Relaxed structures: In0.875Al0.125P/In0.4375Ga0.5625As on In0.875Al0.125P(110)

Each layer is strained to the substrate's lattice, and an alloy is one quasirandom cell.

Bulk In0.4375Ga0.5625As, strained in its (110) plane (16 As, 9 Ga and 7 In atoms), relaxed in r2SCAN+rVV10:
32
Lattice="8.2477 0 0 0 11.664 0 0 0 8.2708" pbc="T T T"
As 2.155 4.347 0.927
As 6.184 10.082 0.929
In 4.162 0.05 0.996
In 8.207 0.05 1
As 6.102 4.238 1.036
Ga 4.166 5.761 0.992
In 8.216 5.784 0.998
As 2.062 10.201 1.04
In 2.076 2.943 3.149
As 4.125 7.085 3.103
As 4.229 1.457 3.203
As 8.142 1.481 3.194
Ga 6.17 2.93 3.155
As 0.002 7.176 3.21
In 2.087 8.724 3.168
In 6.163 8.719 3.159
Ga 4.155 0.064 5.207
Ga 8.208 0.071 5.209
As 6.185 4.37 5.172
Ga 4.157 5.782 5.196
Ga 8.21 5.79 5.205
As 2.069 10.412 5.174
As 2.058 4.48 5.272
As 6.169 10.292 5.278
As -0.001 1.593 7.15
As 4.122 1.571 7.132
As 8.147 7.291 7.127
Ga 6.17 2.944 7.189
Ga 2.076 2.958 7.182
As 4.23 7.201 7.218
In 2.086 8.729 7.179
Ga 6.168 8.72 7.181

A superlattice of the two layers (4 Al, 32 As, 18 Ga, 42 In and 32 P atoms), relaxed in r2SCAN:
128
Lattice="8.2477 0 0 0 11.664 0 0 0 33.0255" pbc="T T T"
P 6.179 4.247 0.934
In 4.134 5.759 0.946
P 6.18 10.128 0.946
P 2.064 4.265 0.967
In 8.232 5.759 1.014
P 2.06 10.205 1.026
In 8.228 11.646 0.973
In 4.137 11.65 1.035
P 4.122 7.223 3.027
P 8.235 1.379 3.089
In 2.083 2.823 3.091
In 6.162 2.827 3.061
P 8.246 7.267 3.069
In 2.081 8.727 3.078
In 6.163 8.726 3.085
P 4.136 1.294 3.229
P 6.183 4.33 5.106
P 2.059 4.36 5.127
In 4.138 5.82 5.141
In 8.227 5.822 5.15
P 2.163 10.229 5.135
P 6.077 10.138 5.239
Al 4.138 11.57 5.174
In 8.223 11.564 5.155
P 4.121 1.315 7.094
P 8.245 1.403 7.192
In 2.081 2.842 7.158
In 6.162 2.838 7.156
P 4.225 7.321 7.202
P 8.14 7.355 7.183
In 2.076 8.712 7.177
Al 6.163 8.717 7.178
P 6.18 10.065 9.143
P 2.067 4.317 9.231
P 6.174 4.285 9.25
In 8.225 5.802 9.228
In 4.142 11.586 9.233
In 8.221 11.583 9.242
In 4.138 5.797 9.254
P 2.059 10.155 9.251
P 8.237 1.357 11.335
In 2.079 2.823 11.311
In 6.168 2.822 11.335
P 4.123 7.237 11.346
P 8.246 7.271 11.31
In 2.077 8.724 11.332
In 6.167 8.726 11.318
P 4.135 1.282 11.406
P 2.062 4.359 13.344
P 6.186 4.332 13.373
In 4.139 5.809 13.445
In 8.233 5.814 13.38
P 2.169 10.227 13.384
Al 4.138 11.573 13.37
In 8.228 11.569 13.43
P 6.072 10.142 13.465
P 4.129 1.335 15.273
P 0.002 1.457 15.441
In 2.104 2.865 15.377
In 6.15 2.864 15.428
P 8.148 7.375 15.391
In 2.106 8.694 15.419
Al 6.154 8.685 15.375
P 4.238 7.254 15.562
As 6.189 10.072 17.396
In 4.169 0.036 17.458
In 8.203 0.04 17.526
As 2.167 4.459 17.458
Ga 4.169 5.872 17.527
In 8.215 5.887 17.468
As 2.061 10.202 17.534
As 6.094 4.345 17.61
As 4.228 1.505 19.649
In 2.076 3.007 19.646
As 4.13 7.159 19.644
As 8.143 1.535 19.682
Ga 6.169 2.991 19.677
As 0.003 7.227 19.716
In 2.084 8.774 19.693
In 6.172 8.779 19.668
Ga 4.157 0.131 21.68
Ga 8.211 0.139 21.707
As 6.185 4.415 21.696
Ga 4.159 5.83 21.709
Ga 8.212 5.834 21.708
As 2.07 10.478 21.679
As 2.062 4.524 21.784
As 6.174 10.359 21.776
As 4.125 1.618 23.63
As 8.15 7.346 23.626
As 0.001 1.646 23.655
Ga 2.08 3.007 23.697
Ga 6.171 2.993 23.707
As 4.232 7.261 23.715
In 2.088 8.788 23.681
Ga 6.172 8.781 23.682
As 2.159 4.4 25.712
Ga 4.168 5.815 25.746
As 6.185 10.132 25.713
In 4.161 0.101 25.774
In 8.21 0.098 25.769
As 6.105 4.298 25.811
In 8.222 5.843 25.774
As 2.063 10.249 25.821
As 4.127 7.134 27.844
As 8.145 1.547 27.949
In 2.082 3.004 27.944
Ga 6.17 2.988 27.924
As 4.232 1.51 27.988
As 0.005 7.225 27.994
In 2.092 8.774 27.954
In 6.163 8.77 27.95
As 6.185 4.409 29.947
Ga 4.16 5.835 29.924
As 2.066 10.477 29.944
Ga 4.16 0.126 30.005
Ga 8.21 0.132 29.951
Ga 8.209 5.838 29.99
As 2.062 4.521 30.087
As 6.182 10.351 30.064
As -0.001 1.596 31.918
As 4.223 7.337 31.862
As 8.143 7.327 31.928
As 4.124 1.599 31.967
Ga 2.061 2.985 32.006
Ga 6.186 2.974 31.963
In 2.057 8.807 31.955
Ga 6.185 8.812 32.001
